Relaxed structures: P63/mmc Er(0001) on Im-3m Mo(110)

5 cells of Er(0001) on 8 of Mo(110), with [1-100] along [001]; the film is strained by +1.9% and −0.2% in the plane and −0.7% along its normal. The learned potential PET-MAD placed the film on the substrate, for up to three pairs of terminations. DFT then relaxed up to 6 Å on each side of the interface, with the rest of the substrate held and the rest of the film rigid, and the same atoms of each slab alone.

The interface (Er25Mo48), relaxed in r2SCAN+rVV10:
73
Lattice="-3.6359 -5.142 0 5.4539 -7.713 0 0 0 38.4" pbc="T T F"
Mo 2.726 -11.567 6.694
Mo -0.91 -8.996 6.694
Mo 1.817 -8.996 6.694
Mo 4.544 -8.996 6.694
Mo -1.819 -6.425 6.694
Mo 0.908 -6.425 6.694
Mo 3.635 -6.425 6.694
Mo -0.001 -3.854 6.694
Mo 0.909 -10.284 8.815
Mo 0 -7.713 8.815
Mo 2.727 -7.713 8.815
Mo -0.909 -5.142 8.815
Mo 1.818 -5.142 8.815
Mo -1.818 -2.571 8.815
Mo 0.909 -2.571 8.815
Mo 0 0 8.815
Mo 1.818 -8.998 11.04
Mo -1.818 -6.428 11.04
Mo 0.909 -6.428 11.04
Mo 3.636 -6.428 11.04
Mo -2.727 -3.856 11.04
Mo 0 -3.857 11.04
Mo 2.727 -3.857 11.04
Mo -0.909 -1.285 11.04
Mo 0.899 -10.292 13.255
Mo 0.003 -7.707 13.264
Mo 2.721 -7.721 13.266
Mo -3.631 -5.133 13.256
Mo -0.92 -5.148 13.263
Mo 1.823 -5.136 13.255
Mo -1.811 -2.566 13.263
Mo 0.903 -2.584 13.259
Mo 2.712 -11.57 15.481
Mo 1.825 -8.998 15.476
Mo -1.826 -6.417 15.477
Mo 0.89 -6.435 15.476
Mo 3.636 -6.423 15.463
Mo 0.006 -3.858 15.477
Mo 2.725 -3.866 15.474
Mo -0.906 -1.306 15.477
Mo 2.706 -7.771 17.578
Mo 0.014 -7.649 17.618
Mo -1.004 -5.173 17.639
Mo 1.804 -12.779 17.682
Mo 0.866 -10.291 17.724
Mo 1.858 -5.14 17.707
Mo 0.92 -2.667 17.685
Mo -1.739 -2.537 17.653
Er 2.607 -10.694 20.216
Er -0.388 -8.642 20.198
Er 3.063 -6.918 20.174
Er 0.107 -4.847 20.201
Er 0.45 -1.318 20.208
Er 0.953 -6.802 23.044
Er 0.576 -10.408 23.061
Er 3.855 -8.862 23.05
Er -1.964 -4.764 23.073
Er 1.298 -3.206 23.073
Er 2.653 -10.56 25.78
Er -0.255 -8.503 25.78
Er 3.017 -6.96 25.78
Er 0.108 -4.904 25.78
Er 0.472 -1.304 25.78
Er 0.579 -10.412 28.65
Er 3.851 -8.869 28.65
Er 0.943 -6.813 28.65
Er -1.966 -4.756 28.65
Er 1.306 -3.213 28.65
Er 2.655 -10.571 31.402
Er -0.254 -8.514 31.402
Er 3.018 -6.972 31.402
Er 0.11 -4.915 31.402
Er 0.473 -1.316 31.402

The strained slab of P63/mmc Er(0001) alone (Er25), relaxed in r2SCAN+rVV10:
25
Lattice="-3.6359 -5.142 0 5.4539 -7.713 0 0 0 25.6" pbc="T T F"
Er 2.623 -10.566 7.355
Er -0.286 -8.509 7.356
Er 2.986 -6.967 7.352
Er 0.078 -4.91 7.355
Er 0.441 -1.311 7.353
Er 0.545 -10.438 10.048
Er 3.818 -8.895 10.047
Er 0.909 -6.838 10.048
Er -1.999 -4.781 10.048
Er 1.272 -3.239 10.048
Er 2.621 -10.585 12.812
Er -0.288 -8.529 12.812
Er 2.985 -6.986 12.812
Er 0.076 -4.929 12.812
Er 0.439 -1.33 12.812
Er 0.547 -10.438 15.682
Er 3.819 -8.895 15.682
Er 0.91 -6.838 15.682
Er -1.998 -4.781 15.682
Er 1.274 -3.239 15.682
Er 2.623 -10.597 18.434
Er -0.286 -8.54 18.434
Er 2.986 -6.997 18.434
Er 0.077 -4.941 18.434
Er 0.441 -1.341 18.434
